Relaxed structures from a DFT study of a regular O atom near the interface of amorphous HfO2 on amorphous InGaZn4O7

They can include metastable forms and reference structures, such as a clean host or a free molecule. Learned potentials proposed many of the starting structures, and made any amorphous part.

A reaction's end (Ga11HHf40In11O157Zn44, charge +1), relaxed in r2SCAN:
264
Lattice="11 0 0 0 11 0 0 0 26.5684" pbc="T T T"
O 4.393 8.594 0.123
O 10.947 7.107 0.568
O 2.948 6.455 0.658
In 1.479 2.522 0.847
O 6.764 8.961 0.93
O 9.708 9.488 0.904
Zn 7.334 7.105 1.127
Zn 0.127 10.796 1.062
O 6.169 5.546 1.32
Zn 2.858 8.359 1.434
O 1.873 9.972 1.358
Zn 5.895 1.79 1.451
O 1.288 4.478 1.478
O 5.177 10.972 1.533
In 7.979 10.504 1.607
O 10.853 1.576 2.027
Zn 4.419 6.006 1.975
Zn 3.318 0.052 2.122
Zn 10.162 7.92 2.192
O 7.791 1.44 2.323
O 2.624 1.851 2.471
Zn 5.528 9.138 2.524
O 5.393 3.248 2.588
O 8.896 4.127 2.675
Zn 6.923 4.366 2.699
Ga 9.293 2.362 2.776
O 8.417 7.256 2.794
O 4.22 7.801 2.865
Zn 1.464 5.181 3.22
O 3.444 5.421 3.617
O 7.038 9.953 3.591
Zn 0.98 1.843 3.712
In 3.726 3.213 3.738
O 0.111 6.514 3.656
O 10.257 9.181 3.917
O 3.981 10.578 3.988
In 9.043 5.708 4.123
Zn 5.778 0.248 4.368
O 1.713 3.525 4.439
O 9.955 1.883 4.516
Zn 8.205 8.688 4.453
O 7.09 4.885 4.624
Ga 3.614 7.052 4.597
O 2.186 8.36 4.568
Zn 10.136 10.948 4.715
Ga 0.401 7.962 4.772
O 5.023 2.064 5.03
O 1.272 0.304 5.084
Ga 2.739 10.037 5.161
Zn 6.359 3.368 5.468
O 8.272 7.203 5.675
O 5.047 7.391 5.7
Zn 1.048 4.695 5.911
O 10.051 4.966 5.863
Zn 9.562 3.074 6.101
Zn 6.524 6.152 6.084
O 8.894 10.407 6.106
O 2.375 6.1 6.269
O 6.009 10.854 6.374
Ga 1.188 1.359 6.631
O 0.092 7.947 6.58
O 7.767 2.432 6.732
Zn 5.37 8.996 6.721
Zn 4.676 1.307 6.764
Ga 7.686 0.516 6.93
O 0.462 3 6.922
O 5.354 4.518 6.878
O 3.299 9.506 6.878
In 9.469 6.58 7.318
O 2.856 1.147 7.397
Zn 10.191 9.577 7.356
Zn 3.713 5.312 7.472
Zn 1.988 7.667 7.55
O 0.126 0.293 7.707
O 7.64 5.529 7.968
O 6.353 8.352 8.328
In 6.599 3.66 8.404
O 5.242 2.032 8.493
Ga 2.669 10.473 8.456
O 7.707 0.285 8.746
Zn 0.655 3.902 8.7
O 10.703 5.589 8.721
O 9.403 8.406 8.75
O 3.502 6.902 8.842
O 2.614 4.161 8.891
O 1.486 9.089 8.854
Zn 3.329 2.372 9.192
Ga 0.254 0.942 9.433
Zn 4.634 8.373 9.418
Zn 5.761 0.566 9.617
In 6.731 6.477 9.58
O 4.213 10.268 9.58
O 2.057 0.796 9.829
O 10.676 2.615 9.787
In 7.706 9.361 9.788
O 5.358 4.91 10.04
In 10.941 8.959 10.291
Zn 8.282 1.371 10.418
O 7.378 3.134 10.404
In 3.305 5.514 10.449
Ga 10.28 5.931 10.447
O 10.122 10.908 10.395
O 6.061 8.024 10.834
O 8.43 6.143 10.857
O 4.097 2.112 11.024
O 6.916 0.009 11.099
O 0.527 7.127 11.075
Zn 5.587 3.372 11.36
In 3.358 0.001 11.503
O 8.941 8.899 11.494
Zn 8.401 4.299 11.631
Zn 10.749 2.654 11.73
O 10.409 4.574 11.717
O 1.613 9.818 11.914
O 2.293 4.592 12.095
O 3.715 6.915 12.076
Zn 2.07 7.968 12.128
Zn 9.413 10.652 12.246
O 9.084 1.628 12.3
Zn 2.79 2.676 12.402
Zn 8.3 7.4 12.504
Ga 5.176 7.969 12.534
O 4.733 9.766 12.593
O 1.007 1.828 12.928
Zn 6.401 10.809 12.947
Zn 0.548 5.497 13.049
O 5.116 4.01 13.177
O 3.713 0.983 13.437
O 6.55 7.046 13.391
O 8.145 4.14 13.557
Zn 3.458 5.112 13.633
Zn 1.075 10.842 13.64
O 1.394 7.158 13.75
O 6.55 1.627 13.813
O 9.549 6.697 13.841
Ga 8.272 2.305 13.868
O 10.235 10.007 13.879
Zn 6.439 5.114 13.99
Zn 10.744 8.141 14.328
O 7.2 9.611 14.299
O 2.915 3.191 14.474
O 10.901 4.299 14.616
Zn 4.1 10.3 14.587
Hf 4.805 2.257 14.699
O 4.553 8.253 14.733
Hf 1.054 2.658 14.846
O 2.196 9.788 14.881
O 9.367 1.578 15.172
Hf 9.246 5.304 15.301
O 3.107 5.807 15.419
Hf 2.6 7.768 15.368
Hf 8.806 10.344 15.4
Hf 6.563 7.922 15.471
O 7.233 5.95 15.624
O 1.016 0.923 15.661
O 4.792 0.681 16.016
O 5.128 3.783 16.042
O 0.674 7.957 16.134
O 8.531 8.365 16.099
O 8.202 3.787 16.219
O 7.585 0.474 16.564
O 10.302 10.023 16.66
O 1.625 3.617 16.77
H 0.889 4.241 16.917
Hf 1.356 10.296 16.884
O 5.926 9.048 17.042
O 9.843 6.019 17.074
O 5.231 6.433 17.052
Hf 8.766 2.101 17.213
Hf 3.519 4.832 17.167
O 2.938 8.79 17.154
Hf 6.631 4.711 17.386
Hf 10.165 8.01 17.488
Hf 5.864 0.063 17.681
O 1.974 0.757 18.094
O 10.283 3.538 18.055
Hf 4.477 7.932 18.191
O 10.138 1.04 18.342
O 7.263 2.844 18.317
O 2.965 6.294 18.409
O 4.927 4.263 18.534
Hf 0.866 2.272 18.621
O 0.455 9.325 18.637
O 7.701 5.833 18.72
O 8.802 8.648 18.932
O 7.457 0.245 19.041
O 4.705 9.894 18.956
O 5.097 1.489 19.206
O 2.308 3.804 19.192
Hf 9.577 5.133 19.205
O 0.216 6.739 19.262
Hf 9.316 10.597 19.61
O 5.622 7.43 19.841
Hf 4.171 3.223 20.099
Hf 1.791 5.645 20.158
Hf 7.188 1.989 20.318
Hf 7.659 7.693 20.308
O 8.647 3.628 20.368
Hf 1.085 8.812 20.431
O 0.592 1.981 20.563
O 2.391 10.331 20.623
Hf 4.356 10.976 20.569
O 2.688 7.544 20.733
O 10.928 4.651 20.772
O 8.949 1.117 20.869
O 8.953 6.388 20.959
O 5.885 3.404 21.121
O 10.853 10.344 21.065
O 3.326 1.672 21.189
O 3.525 4.935 21.232
O 8.331 9.511 21.29
O 6.147 0.529 21.451
Hf 9.954 2.743 21.623
Hf 4.687 7.366 21.695
Hf 1.579 0.739 21.916
O 4.714 9.436 21.884
O 10.956 7.947 22.059
O 6.707 7.973 22.175
O 1.383 5.875 22.355
Hf 10.178 5.904 22.524
O 5.742 5.868 22.637
O 7.87 2.552 22.676
Hf 6.598 10.031 22.72
O 1.679 3.13 22.919
Hf 9.915 9.859 22.896
O 10.811 1.122 22.99
Hf 6.516 4.056 22.992
O 1.542 9.71 23.041
O 10.283 3.941 23.244
Hf 2.886 4.571 23.169
O 3.59 7.32 23.394
O 8.262 5.476 23.47
Hf 1.556 7.676 23.459
O 4.601 3.45 23.634
O 8.286 10.877 23.564
O 2.393 0.927 23.823
O 8.861 8.239 23.782
Hf 7.106 7.075 24.115
O 5.725 0.591 24.246
Hf 0.494 2.446 24.53
O 10.959 6.716 24.492
O 6.082 8.896 24.511
Hf 7.743 1.484 24.675
O 2.447 5.66 24.844
O 10.743 9.705 24.811
Hf 4.066 1.854 24.88
Zn 9.112 4.133 24.937
O 7.159 3.554 24.985
Hf 1.832 10.4 25.074
O 9.521 2.087 25.15
O 5.601 6.094 25.253
O 2.12 8.375 25.295
Hf 3.908 7.13 25.48
O 2.382 2.926 25.551
Hf 9.848 8.094 25.67
O 3.669 0.015 25.807
O 10.967 4.101 25.762
O 8.179 7.008 25.927
O 0.812 0.898 26.069
Hf 5.564 10.165 26.082
O 7.292 0.371 26.329
Zn 5.899 4.387 26.288
O 5.09 2.596 26.405
Hf 1.086 5.643 26.407

A reaction's end (Ga11HHf40In11O157Zn44, charge +1), relaxed in r2SCAN:
264
Lattice="11 0 0 0 11 0 0 0 26.5684" pbc="T T T"
O 4.42 8.62 0.136
O 10.963 7.127 0.56
O 2.977 6.478 0.667
In 1.47 2.541 0.858
O 6.791 8.979 0.925
O 9.729 9.504 0.885
Zn 7.354 7.117 1.118
Zn 0.15 10.809 1.062
O 6.189 5.558 1.308
O 1.904 9.995 1.335
Zn 2.883 8.377 1.443
Zn 5.902 1.813 1.453
O 1.303 4.499 1.492
O 5.193 10.992 1.524
In 8.001 10.522 1.6
O 10.857 1.585 2.033
Zn 4.439 6.007 1.981
Zn 3.337 0.075 2.127
Zn 10.168 7.926 2.189
O 7.798 1.458 2.306
O 2.625 1.863 2.48
Zn 5.55 9.148 2.511
O 5.383 3.274 2.578
O 8.9 4.137 2.683
Zn 6.925 4.379 2.701
Ga 9.297 2.373 2.784
O 8.425 7.265 2.793
O 4.246 7.81 2.869
Zn 1.471 5.19 3.241
O 3.453 5.432 3.623
O 7.053 9.967 3.587
Zn 0.984 1.849 3.723
In 3.729 3.223 3.748
O 0.108 6.516 3.66
O 10.267 9.185 3.913
O 3.982 10.582 3.987
In 9.042 5.719 4.133
Zn 5.78 0.241 4.377
O 9.953 1.885 4.521
O 1.716 3.533 4.452
Zn 8.21 8.699 4.466
O 7.087 4.888 4.628
Ga 3.629 7.065 4.595
O 2.19 8.36 4.564
Zn 10.139 10.949 4.723
Ga 0.403 7.962 4.776
O 5.027 2.062 5.028
O 1.272 0.307 5.089
Ga 2.74 10.04 5.161
Zn 6.362 3.368 5.473
O 8.271 7.205 5.681
O 5.049 7.392 5.715
Zn 1.041 4.692 5.931
O 10.044 4.966 5.874
Zn 9.555 3.073 6.109
Zn 6.522 6.149 6.099
O 8.89 10.397 6.104
O 2.367 6.096 6.281
O 6.004 10.85 6.38
Ga 1.18 1.355 6.642
O 0.086 7.939 6.58
O 7.761 2.426 6.735
Zn 5.364 8.993 6.747
Zn 4.669 1.308 6.764
Ga 7.684 0.509 6.932
O 0.45 2.995 6.934
O 5.344 4.506 6.877
O 3.295 9.507 6.877
In 9.462 6.573 7.335
O 2.849 1.143 7.408
Zn 10.187 9.566 7.363
Zn 3.704 5.298 7.477
Zn 1.983 7.654 7.553
O 0.112 0.287 7.707
O 7.62 5.529 7.976
In 6.581 3.653 8.412
O 6.343 8.348 8.356
O 5.231 2.02 8.5
Ga 2.657 10.46 8.459
O 7.705 0.274 8.746
Zn 0.632 3.885 8.723
O 10.672 5.568 8.754
O 9.401 8.389 8.753
O 1.473 9.074 8.847
O 2.595 4.146 8.886
O 3.493 6.895 8.851
Zn 3.31 2.357 9.197
Ga 0.229 0.92 9.441
Zn 4.624 8.361 9.448
Zn 5.74 0.539 9.609
In 6.718 6.456 9.607
O 4.191 10.253 9.589
O 2.031 0.768 9.835
O 10.663 2.592 9.815
In 7.708 9.344 9.792
O 5.332 4.889 10.031
In 10.949 8.927 10.303
Zn 8.255 1.355 10.416
O 7.359 3.12 10.412
In 3.276 5.504 10.445
O 10.104 10.863 10.386
Ga 10.26 5.906 10.487
O 8.407 6.112 10.891
O 6.031 7.983 10.867
O 4.059 2.094 11.032
O 0.518 7.1 11.102
O 6.89 10.976 11.085
Zn 5.558 3.346 11.351
O 8.919 8.858 11.504
In 3.311 10.977 11.514
Zn 8.386 4.265 11.654
Zn 10.752 2.619 11.768
O 10.386 4.54 11.75
O 1.568 9.78 11.932
O 2.255 4.588 12.072
O 3.684 6.864 12.122
Zn 2.043 7.939 12.196
Zn 9.405 10.615 12.234
O 9.068 1.585 12.284
Zn 2.727 2.667 12.377
Zn 8.254 7.383 12.542
Ga 5.145 7.928 12.568
O 4.674 9.717 12.588
Zn 6.345 10.758 12.921
O 0.999 1.82 12.976
Zn 0.555 5.429 13.074
O 5.114 3.997 13.156
O 3.678 0.933 13.449
O 6.507 6.994 13.434
O 8.156 4.081 13.592
Zn 3.463 5.136 13.601
Zn 1.039 10.853 13.667
O 6.499 1.598 13.751
Ga 8.235 2.239 13.842
O 1.361 7.099 13.81
O 9.521 6.648 13.859
O 10.189 9.959 13.887
Zn 6.438 5.056 13.993
Zn 10.715 8.104 14.298
O 7.112 9.543 14.254
O 2.944 3.213 14.379
Zn 4.05 10.256 14.584
Hf 4.779 2.232 14.662
O 10.932 4.258 14.691
O 4.475 8.189 14.735
O 2.167 9.721 14.88
Hf 1.143 2.674 14.975
O 9.243 1.466 15.168
Hf 9.238 5.246 15.312
Hf 8.69 10.296 15.319
O 3.087 5.748 15.446
Hf 2.561 7.71 15.438
Hf 6.455 7.813 15.533
O 0.937 0.844 15.601
O 7.239 5.853 15.627
O 4.684 0.683 16.018
O 5.128 3.751 16.038
O 8.437 8.325 16.084
O 0.588 8.077 16.153
O 8.288 3.723 16.319
O 7.384 0.442 16.414
O 10.106 10.098 16.72
O 1.876 3.273 16.81
Hf 1.246 10.247 16.826
O 5.35 6.556 17.024
O 5.831 9.091 16.999
Hf 3.419 4.625 17.123
O 9.829 6.043 17.087
Hf 8.579 1.9 17.2
O 2.86 8.748 17.209
H 10.95 4.366 17.386
Hf 6.625 4.707 17.406
Hf 10.021 8.059 17.446
Hf 5.766 0.064 17.636
O 1.977 0.612 18.076
O 10.591 3.801 18.086
Hf 4.438 7.907 18.212
O 10.16 1.247 18.304
O 7.214 2.887 18.337
O 2.955 6.205 18.32
O 4.908 4.282 18.515
Hf 1.022 2.228 18.55
O 0.269 9.413 18.665
O 7.693 5.859 18.756
O 7.594 0.394 18.851
O 8.703 8.692 18.9
O 4.716 9.869 18.971
O 5.08 1.482 19.188
O 2.361 3.777 19.237
Hf 9.56 5.242 19.302
O 0.274 6.84 19.347
Hf 9.411 10.613 19.549
O 5.638 7.442 19.842
Hf 4.221 3.234 20.11
Hf 1.858 5.655 20.112
Hf 7.25 2.002 20.302
O 8.753 3.62 20.266
Hf 7.648 7.733 20.317
Hf 1.077 8.768 20.371
O 0.67 1.986 20.535
O 2.776 7.568 20.595
O 2.403 10.308 20.582
Hf 4.36 10.971 20.559
O 9.018 1.124 20.822
O 10.96 4.702 20.81
O 8.983 6.442 20.977
O 5.952 3.433 21.095
O 10.904 10.35 21.061
O 3.363 1.666 21.212
O 3.59 4.996 21.205
O 8.382 9.544 21.243
O 6.21 0.511 21.368
Hf 10.045 2.748 21.588
Hf 4.702 7.397 21.685
Hf 1.611 0.706 21.889
O 4.714 9.468 21.909
O 10.993 8.001 22.068
O 6.722 8.03 22.173
O 1.444 5.959 22.337
Hf 10.246 5.915 22.53
O 7.92 2.583 22.613
O 5.787 5.901 22.62
Hf 6.592 10.081 22.733
O 10.852 1.164 22.948
Hf 9.912 9.878 22.857
O 1.753 3.25 22.957
Hf 6.573 4.085 22.974
O 1.667 9.746 23.053
O 10.326 3.951 23.229
Hf 2.968 4.678 23.16
O 3.599 7.306 23.381
O 8.301 5.498 23.456
Hf 1.571 7.732 23.482
O 8.306 10.907 23.539
O 4.653 3.49 23.623
O 2.356 1.006 23.835
O 8.872 8.27 23.771
Hf 7.133 7.097 24.099
O 5.761 0.605 24.195
Hf 0.569 2.468 24.503
O 10.981 6.73 24.487
O 6.086 8.906 24.514
Hf 7.781 1.507 24.668
O 10.792 9.695 24.755
Hf 4.083 1.902 24.861
Zn 9.168 4.136 24.918
O 2.481 5.681 24.871
O 7.21 3.572 24.958
O 9.568 2.095 25.111
Hf 1.869 10.434 25.081
O 5.624 6.11 25.239
O 2.159 8.401 25.313
Hf 3.936 7.157 25.487
O 2.434 2.931 25.602
Hf 9.869 8.117 25.659
O 3.714 0.041 25.763
O 0.016 4.106 25.76
O 8.199 7.032 25.915
O 0.828 0.911 26.071
Hf 5.591 10.184 26.075
O 7.327 0.378 26.302
Zn 5.939 4.405 26.265
O 5.159 2.599 26.372
Hf 1.115 5.659 26.421

A reaction's end (Ga11HHf40In11O157Zn44, charge +1), relaxed in HSE06:
264
Lattice="11 0 0 0 11 0 0 0 26.5684" pbc="T T T"
O 4.437 8.631 0.086
O 2.984 6.493 0.635
O 10.97 7.136 0.555
In 1.478 2.561 0.852
O 6.805 8.992 0.898
O 9.735 9.517 0.896
Zn 0.153 10.832 1.047
Zn 7.357 7.12 1.103
O 6.184 5.562 1.299
O 1.912 10.021 1.309
Zn 5.902 1.826 1.438
Zn 2.886 8.403 1.358
O 5.188 0.004 1.493
O 1.327 4.517 1.476
In 8.004 10.534 1.569
Zn 4.424 6.01 1.948
O 10.868 1.613 2.019
Zn 3.335 0.1 2.123
Zn 10.177 7.925 2.197
O 7.815 1.46 2.268
O 2.623 1.887 2.473
Zn 5.563 9.193 2.467
O 5.367 3.275 2.577
O 8.885 4.136 2.694
Zn 6.907 4.387 2.705
Ga 9.299 2.379 2.765
O 8.431 7.254 2.789
O 4.258 7.848 2.798
Zn 1.478 5.203 3.235
O 3.459 5.477 3.628
O 7.063 9.977 3.567
Zn 0.983 1.867 3.723
In 3.724 3.236 3.746
O 0.105 6.51 3.678
O 10.283 9.172 3.93
O 3.975 10.573 3.975
In 9.027 5.71 4.136
Zn 5.768 0.226 4.393
O 1.724 3.551 4.441
Zn 8.21 8.67 4.419
O 9.951 1.88 4.496
Ga 3.701 7.153 4.489
O 7.067 4.886 4.627
O 2.205 8.348 4.607
Zn 10.135 10.945 4.723
Ga 0.412 7.943 4.798
O 4.997 2.081 5.035
O 1.281 0.321 5.095
Ga 2.74 10.05 5.169
Zn 6.341 3.376 5.503
O 8.255 7.196 5.677
O 5.05 7.424 5.682
Zn 0.995 4.654 5.943
O 10 4.948 5.871
Zn 9.535 3.05 6.097
Zn 6.5 6.153 6.086
O 8.896 10.44 6.118
O 2.255 6.021 6.43
O 6.007 10.865 6.377
O 0.04 7.925 6.585
Ga 1.177 1.338 6.663
O 7.745 2.429 6.746
Zn 4.651 1.306 6.77
Zn 5.346 9.004 6.773
Ga 7.672 0.521 6.946
O 0.415 2.961 6.94
O 5.343 4.527 6.905
O 3.336 9.587 6.874
In 9.436 6.552 7.33
O 2.838 1.167 7.437
Zn 10.151 9.555 7.358
Zn 3.672 5.265 7.508
Zn 1.885 7.536 7.649
O 0.155 0.237 7.73
O 7.614 5.524 8.009
In 6.567 3.659 8.431
O 6.324 8.342 8.379
O 5.24 2.019 8.504
Ga 2.649 10.439 8.465
Zn 0.624 3.88 8.73
O 7.699 0.256 8.752
O 10.658 5.569 8.756
O 9.38 8.38 8.756
O 2.586 4.119 8.944
O 3.494 6.866 8.906
O 1.487 9.031 8.861
Zn 3.308 2.33 9.211
Ga 0.242 0.896 9.453
Zn 4.611 8.344 9.479
Zn 5.728 0.52 9.602
In 6.712 6.447 9.625
O 4.182 10.239 9.603
O 2.035 0.729 9.849
O 10.681 2.564 9.82
In 7.694 9.334 9.796
O 5.342 4.877 10.052
In 10.928 8.911 10.278
Zn 8.237 1.343 10.425
O 7.355 3.111 10.417
O 10.12 10.838 10.392
In 3.296 5.476 10.475
Ga 10.244 5.903 10.488
O 8.398 6.099 10.9
O 6.032 7.961 10.881
O 4.057 2.067 11.043
O 0.482 7.111 11.104
O 6.885 10.962 11.082
Zn 5.554 3.32 11.362
O 8.9 8.848 11.493
In 3.312 10.959 11.526
Zn 8.393 4.254 11.657
O 10.389 4.533 11.739
Zn 10.749 2.607 11.771
O 1.581 9.78 11.953
O 2.264 4.584 12.094
O 3.678 6.864 12.125
Zn 2.025 7.926 12.192
Zn 9.406 10.592 12.229
O 9.065 1.572 12.286
Zn 2.736 2.659 12.392
Zn 8.248 7.375 12.545
Ga 5.137 7.918 12.576
O 4.671 9.704 12.597
Zn 6.333 10.753 12.918
O 1.004 1.824 12.985
Zn 0.547 5.418 13.081
O 5.117 3.988 13.169
O 6.497 6.991 13.448
O 3.695 0.925 13.453
O 8.157 4.067 13.598
Zn 3.463 5.122 13.621
Zn 1.035 10.842 13.674
O 6.5 1.592 13.753
Ga 8.232 2.227 13.838
O 1.356 7.095 13.815
O 9.515 6.638 13.867
O 10.176 9.953 13.891
Zn 6.447 5.049 13.999
Zn 10.709 8.095 14.304
O 7.114 9.543 14.258
O 2.951 3.197 14.397
Zn 4.043 10.25 14.596
Hf 4.783 2.226 14.668
O 10.93 4.248 14.697
O 4.468 8.181 14.748
O 2.165 9.719 14.9
Hf 1.144 2.666 14.978
O 9.221 1.46 15.175
Hf 9.238 5.239 15.322
Hf 8.684 10.293 15.326
Hf 2.553 7.707 15.442
O 3.08 5.747 15.461
Hf 6.453 7.811 15.534
O 0.925 0.841 15.601
O 7.245 5.85 15.635
O 4.687 0.684 16.025
O 5.132 3.751 16.047
O 8.436 8.326 16.085
O 0.583 8.083 16.157
O 8.293 3.726 16.34
O 7.379 0.436 16.422
O 10.1 10.097 16.725
O 1.873 3.268 16.81
Hf 1.239 10.244 16.828
O 5.362 6.557 17.028
O 5.826 9.09 16.998
Hf 3.42 4.616 17.129
O 9.837 6.048 17.089
Hf 8.568 1.895 17.206
O 2.856 8.736 17.214
H 10.969 4.379 17.396
Hf 6.626 4.711 17.412
Hf 10.013 8.066 17.443
Hf 5.764 0.063 17.638
O 1.967 0.612 18.072
O 10.616 3.821 18.098
Hf 4.445 7.911 18.205
O 10.156 1.259 18.3
O 7.21 2.889 18.342
O 2.963 6.2 18.322
Hf 1.024 2.231 18.547
O 4.91 4.28 18.516
O 0.263 9.413 18.665
O 7.601 0.407 18.848
O 7.703 5.87 18.765
O 8.706 8.7 18.9
O 4.719 9.868 18.969
O 5.077 1.477 19.187
O 2.374 3.774 19.222
Hf 9.565 5.241 19.307
O 0.293 6.848 19.361
Hf 9.414 10.619 19.55
O 5.644 7.45 19.839
Hf 4.223 3.23 20.107
Hf 1.872 5.661 20.101
Hf 7.255 2.006 20.302
O 8.76 3.621 20.263
Hf 7.657 7.729 20.307
Hf 1.081 8.767 20.365
O 0.674 1.99 20.532
O 2.782 7.567 20.594
O 2.41 10.303 20.592
Hf 4.365 10.972 20.556
O 9.024 1.13 20.818
O 10.964 4.705 20.809
O 8.999 6.447 20.969
O 5.953 3.432 21.09
O 10.909 10.35 21.055
O 3.365 1.661 21.204
O 3.582 4.98 21.198
O 8.391 9.547 21.24
O 6.213 0.511 21.356
Hf 10.05 2.748 21.584
Hf 4.714 7.414 21.678
Hf 1.612 0.708 21.883
O 4.733 9.473 21.905
O 0.003 8.007 22.067
O 6.736 8.03 22.159
O 1.448 5.967 22.332
Hf 10.26 5.915 22.516
O 7.917 2.587 22.602
O 5.788 5.912 22.611
Hf 6.617 10.081 22.713
O 10.86 1.173 22.941
Hf 9.927 9.879 22.856
O 1.755 3.256 22.961
Hf 6.574 4.096 22.961
Hf 2.967 4.682 23.149
O 1.651 9.756 23.056
O 10.329 3.958 23.218
O 8.306 5.508 23.439
O 3.599 7.316 23.366
Hf 1.573 7.738 23.479
O 8.319 10.911 23.528
O 4.654 3.504 23.615
O 2.358 1.013 23.827
O 8.884 8.282 23.772
Hf 7.15 7.106 24.09
O 5.776 0.616 24.185
Hf 0.573 2.475 24.5
O 10.989 6.74 24.485
O 6.11 8.919 24.488
Hf 7.787 1.515 24.644
Hf 4.085 1.912 24.849
O 10.798 9.701 24.761
O 7.215 3.579 24.935
Zn 9.174 4.139 24.902
O 2.485 5.697 24.854
O 9.57 2.111 25.098
Hf 1.874 10.446 25.073
O 5.636 6.125 25.224
O 2.167 8.412 25.301
Hf 3.947 7.162 25.456
O 2.441 2.934 25.6
O 3.726 0.05 25.732
Hf 9.877 8.125 25.657
O 0.027 4.114 25.753
O 8.213 7.034 25.904
Hf 5.606 10.2 26.044
O 0.836 0.929 26.06
Zn 5.947 4.414 26.244
O 7.337 0.385 26.279
O 5.164 2.611 26.354
Hf 1.119 5.669 26.403
